Relaxed surfaces of Nd2Mn4Ir13 (R3m)

Miller indices refer to the conventional cell with roughly a = 9.0 Å, c = 12.9 Å. A slab's termination, or an adsorbate's site, needn't be the most stable one. Unless it was free, the lattice is the bulk crystal's, which may come from another functional.

A (10-11) slab (26 Ir, 8 Mn and 4 Nd atoms, net moment 7.7 μB), relaxed in r2SCAN with the first 13 atoms held:
38
Lattice="6.7516 0 0 -0.7401 6.7109 0 0 0 27.8779" pbc="T T F"
Ir -0.179 6.208 11.768
Ir 3.137 3.238 12.081
Ir 0.629 3.741 13.055
Ir 2.362 5.676 13.055
Ir 1.806 1.343 13.44
Nd 5.28 1.318 13.417
Ir 4.874 4.768 13.44
Mn 0.242 5.831 14.438
Ir 3.137 0.179 15.46
Nd 2.761 3.575 15.461
Ir 6.178 3.574 15.46
Ir 0.629 1.197 15.864
Ir 4.89 5.955 15.864
Mn 1.035 5.121 7.773
Nd 3.538 2.879 8.833
Ir 0.272 2.962 8.896
Ir 3.097 6.115 8.896
Ir 1.313 0.572 9.164
Ir 5.587 5.343 9.164
Ir 5.56 1.067 10.157
Mn 1.475 4.726 10.472
Ir 3.036 0.734 11.072
Ir 5.614 3.613 11.072
Mn 0.935 2.099 11.166
Mn 4.028 5.551 11.166
Ir 4.893 1.665 16.866
Mn 0.699 5.422 17.116
Ir 2.354 1.337 17.812
Mn 0.287 2.817 17.768
Ir 4.941 4.224 17.812
Mn 3.243 6.116 17.768
Ir 6.605 0.131 18.574
Ir 2.485 3.822 18.798
Ir -0.061 4.379 19.691
Ir 1.653 6.291 19.691
Ir 1.043 1.987 19.962
Nd 4.565 1.959 20.008
Ir 4.151 5.456 19.962

A (10-11) slab (26 Ir, 8 Mn and 4 Nd atoms, net moment 7.7 μB), relaxed in r2SCAN with the first 13 atoms held:
38
Lattice="6.7516 0 0 -0.7401 6.7109 0 0 0 27.8542" pbc="T T F"
Ir 1.369 3.078 12.033
Ir 3.102 5.013 12.033
Ir 2.546 0.68 12.418
Nd 6.02 0.655 12.395
Ir 5.615 4.105 12.418
Mn 0.982 5.168 13.416
Ir 0.166 2.911 14.438
Nd 3.501 2.912 14.439
Ir 3.137 6.227 14.438
Ir 1.369 0.534 14.842
Ir 5.63 5.292 14.842
Ir 5.615 1.019 15.826
Mn 1.455 4.745 16.099
Nd 4.238 2.251 7.844
Ir 0.951 2.318 7.917
Ir 3.812 5.512 7.917
Ir -0.372 4.665 8.176
Ir 1.333 6.569 8.176
Ir 6.258 0.442 9.124
Mn 2.182 4.094 9.376
Ir 3.789 0.066 10.086
Mn 1.674 1.416 10.111
Ir 6.362 2.937 10.086
Mn 4.787 4.892 10.111
Ir 0.576 5.532 10.806
Ir 3.863 2.588 11.031
Mn 1.011 2.125 16.736
Mn 4.01 5.473 16.736
Ir 3.088 0.664 16.826
Ir 5.69 3.569 16.826
Ir -0.163 6.194 17.443
Ir 3.182 3.197 17.749
Ir 0.698 3.688 18.713
Ir 2.422 5.613 18.713
Ir 1.719 1.346 18.991
Nd 5.246 1.349 19.01
Ir 4.862 4.855 18.991
Mn 0.207 5.862 20.088

A (01-12) slab (39 Ir, 12 Mn and 6 Nd atoms, net moment 13.9 μB), relaxed in r2SCAN with the first 19 atoms held:
57
Lattice="6.7516 0 0 0 9.0097 0 0 0 29.4986" pbc="T T F"
Nd 5.28 0 12.734
Ir 1.806 0 12.768
Ir 5.63 3.206 12.839
Ir 5.63 5.804 12.839
Ir 3.137 2.279 13.261
Mn 1.455 4.505 13.277
Ir 3.137 6.731 13.261
Ir 0.629 1.895 14.287
Mn 4.015 4.505 14.3
Ir 0.629 7.115 14.287
Ir 4.874 2.299 15.307
Ir 6.573 4.505 15.252
Ir 4.874 6.71 15.307
Ir 2.362 3.193 15.721
Ir 2.362 5.816 15.721
Nd 2.761 0 15.778
Ir 6.178 0 15.777
Mn 0.242 2.273 16.764
Mn 0.242 6.737 16.764
Nd 6.078 4.505 7.879
Ir 6.221 1.28 7.987
Ir 6.221 7.73 7.987
Ir 2.665 4.505 8.122
Mn 2.247 0 8.202
Ir 3.883 2.331 8.43
Ir 3.883 6.678 8.43
Ir 1.323 2.529 9.091
Ir 1.323 6.481 9.091
Mn 4.755 0 9.436
Ir 0.635 0 10.324
Ir 5.593 2.203 10.385
Ir 5.593 6.807 10.385
Ir 3.068 1.312 10.747
Ir 3.068 7.697 10.747
Ir 0.152 4.505 10.825
Nd 3.477 4.505 10.888
Mn 0.986 2.257 11.733
Mn 0.986 6.752 11.733
Nd 4.55 4.505 17.632
Ir 4.917 1.303 17.803
Ir 1.108 4.505 17.757
Ir 4.917 7.706 17.803
Ir 2.399 2.225 18.206
Ir 2.399 6.785 18.206
Mn 0.696 0 18.264
Mn 3.337 0 19.281
Ir 6.672 2.603 19.329
Ir 6.672 6.407 19.329
Ir 4.124 2.289 20.163
Ir 4.124 6.721 20.163
Ir 5.854 0 20.255
Ir 1.648 1.265 20.583
Ir 5.325 4.505 20.565
Ir 1.648 7.745 20.583
Nd 2.033 4.505 20.695
Mn 6.089 2.125 21.805
Mn 6.089 6.885 21.805

A (11-20) slab (39 Ir, 12 Mn and 6 Nd atoms, net moment 14.3 μB), relaxed in r2SCAN with the first 19 atoms held:
57
Lattice="6.7516 0 0 1.4801 9.9483 0 0 0 27.7357" pbc="T T F"
Ir 6.393 0.094 12.265
Ir 2.91 2.977 12.277
Ir 5.383 6.517 12.861
Ir 2.135 0.516 13.192
Ir 0.397 2.562 13.172
Mn 5.029 4.02 13.198
Ir 2.875 5.49 13.245
Mn 5.769 8.994 13.239
Ir 1.137 7.536 13.265
Ir 4.643 1.543 13.576
Ir 7.133 5.069 14.172
Ir 3.65 7.951 14.16
Ir 3.465 0.023 15.471
Nd 2.51 3.034 15.471
Ir 5.845 3.033 15.471
Mn 4.556 5.507 15.471
Mn 1.996 6.529 15.471
Ir 6.19 7.481 15.471
Nd 8.223 9.938 15.471
Ir 3.581 8.146 8.11
Ir 7.408 4.983 8.268
Mn 5.869 9.143 8.274
Mn 4.949 4.137 8.369
Ir 2.062 0.557 8.796
Ir 4.431 1.692 8.797
Ir 1.147 7.551 8.819
Ir 6.924 2.507 8.853
Ir 2.987 5.83 8.873
Ir 5.476 6.619 8.908
Ir 2.574 3.306 9.22
Ir 6.335 0.094 9.639
Mn 1.294 1.604 10.945
Ir 4.126 4.898 10.914
Ir 6.554 8.011 10.94
Mn 3.78 0.509 11.002
Nd 3.285 8.03 11.044
Ir 5.456 2.496 11.07
Nd 7.41 4.982 11.088
Ir 7.138 5.06 16.76
Ir 3.66 7.949 16.775
Ir 4.662 1.525 17.331
Mn 4.966 4.011 17.631
Mn 5.811 8.983 17.648
Ir 2.883 5.479 17.707
Ir 1.141 7.506 17.71
Ir 2.156 0.503 17.827
Ir 0.427 2.504 17.751
Ir 5.37 6.507 18.138
Ir 6.398 0.077 18.795
Ir 2.896 2.96 18.795
Ir 5.46 2.611 19.725
Nd 0.751 4.93 19.818
Nd 3.263 8.013 19.795
Mn 3.94 0.579 19.896
Ir 4.313 4.908 19.864
Ir 6.496 8.084 19.886
Mn 1.162 1.608 20.11

A (02-21) slab (39 Ir, 12 Mn and 6 Nd atoms, net moment 15.5 μB), relaxed in r2SCAN with the first 24 atoms held:
57
Lattice="9.0097 0 0 -4.5048 8.9926 0 0 0 26.454" pbc="T T F"
Mn 2.273 0.789 11.191
Mn 6.737 0.789 11.191
Mn 0 5.275 11.225
Ir -1.311 7.438 11.495
Ir 1.311 7.438 11.495
Nd 4.505 7.137 11.763
Ir 4.505 0.643 12.461
Ir -2.206 5.116 12.539
Ir 2.206 5.116 12.539
Mn 0 1.217 12.691
Ir 2.61 2.464 13.076
Ir 6.4 2.464 13.076
Ir 0 3.671 13.433
Ir -2.279 8.8 13.608
Ir 2.279 8.8 13.608
Ir 4.505 4.29 13.652
Nd 0 6.723 14.355
Ir -3.206 6.489 14.636
Ir 3.206 6.489 14.636
Mn 2.232 4.157 14.926
Mn 6.778 4.157 14.926
Mn 4.505 8.643 14.959
Ir 1.311 1.814 15.229
Ir 7.698 1.814 15.229
Nd 0 3.664 8.221
Ir 3.243 3.919 8.169
Ir 5.766 3.919 8.169
Ir 2.446 1.73 8.938
Ir 6.564 1.73 8.938
Ir 4.505 6.307 8.927
Mn 0 6.878 9.044
Ir -2.649 8.094 9.375
Ir 2.649 8.094 9.375
Ir 4.505 0.284 9.74
Ir 0 0.966 9.704
Ir -2.174 5.478 9.794
Ir 2.174 5.478 9.794
Nd 4.505 3.373 10.749
Ir -1.285 3.123 10.914
Ir 1.285 3.123 10.914
Nd 4.505 1.551 15.4
Ir 0 4.018 16.295
Ir -2.299 8.464 16.263
Ir 2.299 8.464 16.263
Mn 4.505 4.684 16.475
Ir -1.944 5.809 16.859
Ir 1.944 5.809 16.859
Ir 4.505 7.144 17.096
Ir 2.337 3.193 17.264
Ir 6.672 3.193 17.264
Ir 0 7.577 17.325
Nd 0 1.231 17.932
Ir 3.257 0.965 18.097
Ir 5.753 0.965 18.097
Mn 4.505 3.199 18.723
Mn -2.382 7.618 18.666
Mn 2.382 7.618 18.666

A (0001) slab (39 Ir, 12 Mn and 6 Nd atoms, net moment 14.6 μB), relaxed in r2SCAN with the first 19 atoms held:
57
Lattice="9.0097 0 0 -4.5048 7.8026 0 0 0 27.3168" pbc="T T F"
Ir 0 5.202 12.064
Ir 2.279 1.316 12.721
Ir 6.731 1.316 12.721
Ir 4.505 5.171 12.721
Mn -2.232 3.913 12.961
Mn 2.232 3.913 12.961
Mn 0 7.779 12.961
Ir 0 2.655 13.189
Ir -2.206 6.475 13.189
Ir 2.206 6.475 13.189
Mn 4.505 2.601 13.805
Nd 0 0 14.9
Ir 3.193 0.344 15.11
Ir 5.816 0.344 15.11
Ir 1.895 2.594 15.11
Ir 7.115 2.594 15.11
Ir 3.206 4.865 15.11
Ir 5.804 4.865 15.11
Nd 0 5.202 15.253
Mn 0 2.75 8.192
Mn -2.123 6.428 8.192
Mn 2.123 6.428 8.192
Ir 0 0 8.289
Ir 4.505 0.243 8.681
Ir 2.463 3.78 8.681
Ir 6.547 3.78 8.681
Ir 2.105 1.215 8.904
Ir 6.905 1.215 8.904
Ir 4.505 5.372 8.904
Mn 0 5.202 9.433
Nd 4.505 2.601 10.699
Ir -1.278 2.929 10.797
Ir 1.278 2.929 10.797
Ir -2.608 5.232 10.797
Ir 2.608 5.232 10.797
Ir -1.33 7.445 10.797
Ir 1.33 7.445 10.797
Nd 0 0 11.109
Ir 4.505 2.601 16.4
Ir 0 2.615 16.99
Ir -2.24 6.495 16.99
Ir 2.24 6.495 16.99
Mn 2.254 1.302 17.244
Mn 6.755 1.302 17.244
Mn 4.505 5.199 17.244
Ir 4.505 0.034 17.527
Ir 2.282 3.884 17.527
Ir 6.728 3.884 17.527
Mn 0 0 18.332
Ir -1.259 2.182 19.314
Ir 1.259 2.182 19.314
Nd 0 5.202 19.266
Ir -3.244 5.621 19.314
Ir 3.244 5.621 19.314
Ir -1.985 7.801 19.314
Ir 1.985 7.801 19.314
Nd 4.505 2.601 19.502

A (11-23) slab (52 Ir, 16 Mn and 8 Nd atoms, net moment 17.9 μB), relaxed in r2SCAN with the first 27 atoms held:
76
Lattice="6.7516 0 0 -0.7401 14.4008 0 0 0 28.4623" pbc="T T F"
Ir 0.166 6.993 12.522
Nd 3.501 6.994 12.523
Ir 3.137 14.208 12.485
Mn 4.755 2.255 12.691
Mn 0.982 9.467 12.663
Ir 1.806 11.899 12.81
Nd 5.28 11.888 12.778
Ir 5.615 4.673 12.874
Ir 0.561 2.584 13.585
Ir 3.102 3.977 13.572
Ir 0.629 14.202 13.581
Ir 5.63 8.915 13.984
Ir 3.137 9.931 14.059
Mn 0.982 5.201 14.233
Ir 5.615 0.533 14.398
Ir 3.102 1.516 14.478
Mn 1.455 7.848 14.844
Ir 5.63 6.478 14.881
Ir 0.629 10.646 14.89
Ir 3.137 5.753 15.597
Ir -0.574 12.939 15.634
Nd 2.761 12.939 15.635
Mn 0.982 1.012 15.775
Mn 4.015 8.201 15.803
Ir 1.806 3.444 15.922
Nd 5.28 3.433 15.89
Ir 4.874 10.619 15.986
Ir -0.456 11.526 7.951
Ir 3.798 12.435 8.038
Mn 2.23 10.265 8.527
Ir 1.361 13.106 8.663
Ir 6.262 9.091 8.787
Mn 1.816 3.492 9.411
Ir 1.064 1.022 9.523
Nd 4.285 1.035 9.452
Ir 3.896 8.224 9.541
Mn 4.756 10.78 9.678
Nd 6.023 5.979 9.772
Ir 5.535 13.205 9.833
Ir 2.665 6.03 9.899
Ir 1.346 8.215 10.244
Ir 0.666 11.032 10.515
Ir 3.055 12.468 10.507
Ir 6.377 2.976 10.842
Ir 3.889 3.996 10.926
Mn 0.935 13.623 11.127
Ir 5.614 9.025 11.335
Ir 3.079 9.96 11.381
Mn 2.215 1.907 11.728
Ir 1.363 4.666 11.723
Ir 6.361 0.57 11.778
Ir -0.2 8.459 16.722
Ir 2.356 9.878 16.686
Ir 0.649 5.754 16.776
Ir 5.65 0.472 17.068
Ir 3.117 1.468 17.133
Mn 0.28 11.183 17.317
Ir 4.876 6.418 17.496
Ir 2.374 7.446 17.604
Mn 0.697 13.792 17.939
Ir 4.923 12.394 17.977
Ir 0.627 2.235 18.065
Ir 6.028 4.422 18.605
Nd 2.759 4.449 18.719
Ir 2.46 11.635 18.678
Ir 0.964 9.444 18.929
Nd 4.524 9.4 18.939
Mn 3.276 14.136 18.859
Ir 4.833 2.188 18.953
Mn 0.19 6.96 19.049
Ir 2.297 1.312 19.699
Ir 6.565 0.048 19.754
Ir -0.098 11.695 19.751
Ir 4.186 12.507 20.438
Ir 1.667 13.325 20.499
Mn 0.043 2.57 20.557
